Relaxed crystal structures

Sc2Zr2O7 (Amm2), relaxed in r2SCAN:
{"group": "Amm2", "cell": {"a": 3.378, "b": 7.51, "c": 10.138}, "sites": [["Sc", "2b", 0.5, 0, 0.135], ["Sc", "2b", 0.5, 0, 0.6474], ["Zr", "4d", 0, 0.2611, 0.8677], ["O", "2a", 0, 0, 0.5076], ["O", "4e", 0.5, 0.1896, 0.9839], ["O", "2a", 0, 0, 0.2479], ["O", "2a", 0, 0, 0.789], ["O", "4e", 0.5, 0.2485, 0.2348]]}

Lu2Zr2O7 (Amm2), relaxed in r2SCAN:
{"group": "Amm2", "cell": {"a": 3.452, "b": 7.618, "c": 10.402}, "sites": [["Lu", "2b", 0.5, 0, 0.1275], ["Lu", "2b", 0.5, 0, 0.635], ["Zr", "4d", 0, 0.2623, 0.8619], ["O", "2a", 0, 0, 0.4966], ["O", "4e", 0.5, 0.2046, 0.9795], ["O", "2a", 0, 0, 0.2466], ["O", "2a", 0, 0, 0.793], ["O", "4e", 0.5, 0.2485, 0.2357]]}

Sc2Ti2O7 (Amm2), relaxed in r2SCAN:
{"group": "Amm2", "cell": {"a": 7.144, "b": 3.747, "c": 10.052}, "sites": [["Sc", "2a", 0, 0, 0.147], ["Sc", "2b", 0.5, 0, 0.1858], ["Ti", "4c", 0.234, 0, 0.8673], ["O", "2a", 0, 0, 0.9489], ["O", "2a", 0, 0, 0.7085], ["O", "2b", 0.5, 0, 0.7707], ["O", "4c", 0.3102, 0, 0.0356], ["O", "4c", 0.2393, 0, 0.3066]]}

Ti2B2O7 (C2/m), relaxed in r2SCAN:
{"group": "C2/m", "cell": {"a": 6.078, "b": 7.79, "c": 4.27, "beta": 103.41}, "sites": [["Ti", "4g", 0, 0.31, 0], ["B", "4i", 0.2046, 0, 0.4106], ["O", "2c", 0, 0, 0.5], ["O", "4i", 0.3862, 0, 0.7148], ["O", "8j", 0.233, 0.1545, 0.2144]]}

Be2Nb2O7 (P-1), relaxed in PBEsol:
{"group": "P-1", "cell": {"a": 5.013, "b": 5.12, "c": 4.717, "alpha": 99.62, "beta": 100.08, "gamma": 100.92}, "sites": [["Nb", "2i", 0.2034, 0.3089, 0.8991], ["Be", "2i", 0.3852, 0.7869, 0.5224], ["O", "1a", 0, 0, 0], ["O", "2i", 0.1348, 0.5888, 0.2624], ["O", "2i", 0.4454, 0.6442, 0.8023], ["O", "2i", 0.3304, 0.099, 0.602]]}

Be2Sb2O7 (P-1), relaxed in PBEsol:
{"group": "P-1", "cell": {"a": 5.045, "b": 5.069, "c": 4.686, "alpha": 100.69, "beta": 98.7, "gamma": 100.34}, "sites": [["Sb", "2i", 0.2065, 0.3147, 0.9108], ["Be", "2i", 0.3821, 0.7908, 0.5253], ["O", "1a", 0, 0, 0], ["O", "2i", 0.1331, 0.5806, 0.2684], ["O", "2i", 0.4364, 0.6516, 0.8128], ["O", "2i", 0.3301, 0.1035, 0.5887]]}

Be2Sb2O7 (P-1), relaxed in r2SCAN:
{"group": "P-1", "cell": {"a": 5.03, "b": 5.051, "c": 4.678, "alpha": 100.58, "beta": 98.74, "gamma": 100.42}, "sites": [["Sb", "2i", 0.2064, 0.315, 0.9109], ["Be", "2i", 0.3818, 0.7917, 0.5262], ["O", "1a", 0, 0, 0], ["O", "2i", 0.1332, 0.5813, 0.267], ["O", "2i", 0.4367, 0.6521, 0.8141], ["O", "2i", 0.3299, 0.1046, 0.5902]]}

Be2As2O7 (P-1), relaxed in PBEsol:
{"group": "P-1", "cell": {"a": 4.635, "b": 4.784, "c": 4.58, "alpha": 101.68, "beta": 96.86, "gamma": 100.33}, "sites": [["As", "2i", 0.2067, 0.312, 0.9197], ["Be", "2i", 0.3746, 0.784, 0.5305], ["O", "1a", 0, 0, 0], ["O", "2i", 0.1141, 0.5743, 0.2583], ["O", "2i", 0.4433, 0.6539, 0.8297], ["O", "2i", 0.3168, 0.1133, 0.5996]]}

Be2As2O7 (Cmmm), relaxed in PBEsol:
{"group": "Cmmm", "cell": {"a": 5.292, "b": 14.117, "c": 2.794}, "sites": [["As", "4i", 0, 0.1233, 0], ["Be", "4j", 0, 0.3089, 0.5], ["O", "2a", 0, 0, 0], ["O", "4i", 0, 0.2522, 0], ["O", "8q", 0.2354, 0.1253, 0.5]]}

Al2Ge2O7 (P1), relaxed in PBEsol:
{"group": "P1", "cell": {"a": 4.876, "b": 4.823, "c": 4.839, "alpha": 98.68, "beta": 99.21, "gamma": 98.67}, "sites": [["Al", "1a", 0.265, 0.265, 0.265], ["Al", "1a", 0.1297, 0.7811, 0.6817], ["Ge", "1a", 0.6815, 0.1172, 0.7749], ["Ge", "1a", 0.7905, 0.6757, 0.1257], ["O", "1a", 0.0139, 0.0001, 0.0047], ["O", "1a", 0.3368, 0.1238, 0.5776], ["O", "1a", 0.1244, 0.5751, 0.3356], ["O", "1a", 0.5788, 0.3319, 0.1286], ["O", "1a", 0.8077, 0.8956, 0.4822], ["O", "1a", 0.8961, 0.4745, 0.7997], ["O", "1a", 0.4939, 0.7986, 0.8968]]}

Al2Ti2O7 (P1), relaxed in r2SCAN:
{"group": "P1", "cell": {"a": 4.919, "b": 4.937, "c": 4.914, "alpha": 98.32, "beta": 98.89, "gamma": 98.94}, "sites": [["Al", "1a", 0.265, 0.265, 0.265], ["Al", "1a", 0.142, 0.7857, 0.6874], ["Ti", "1a", 0.6961, 0.128, 0.7717], ["Ti", "1a", 0.789, 0.6794, 0.1301], ["O", "1a", 0.0329, 0.0066, 0.0055], ["O", "1a", 0.3476, 0.1157, 0.5667], ["O", "1a", 0.1358, 0.569, 0.3525], ["O", "1a", 0.5763, 0.3359, 0.1277], ["O", "1a", 0.8183, 0.8995, 0.4878], ["O", "1a", 0.9134, 0.485, 0.8039], ["O", "1a", 0.4954, 0.7993, 0.9016]]}

Be2As2O7 (P-1), relaxed in r2SCAN:
{"group": "P-1", "cell": {"a": 4.617, "b": 4.766, "c": 4.572, "alpha": 101.53, "beta": 97.02, "gamma": 100.32}, "sites": [["As", "2i", 0.2065, 0.3116, 0.9196], ["Be", "2i", 0.3743, 0.785, 0.5311], ["O", "1a", 0, 0, 0], ["O", "2i", 0.1141, 0.5753, 0.2572], ["O", "2i", 0.4442, 0.6548, 0.8307], ["O", "2i", 0.3168, 0.1146, 0.6015]]}
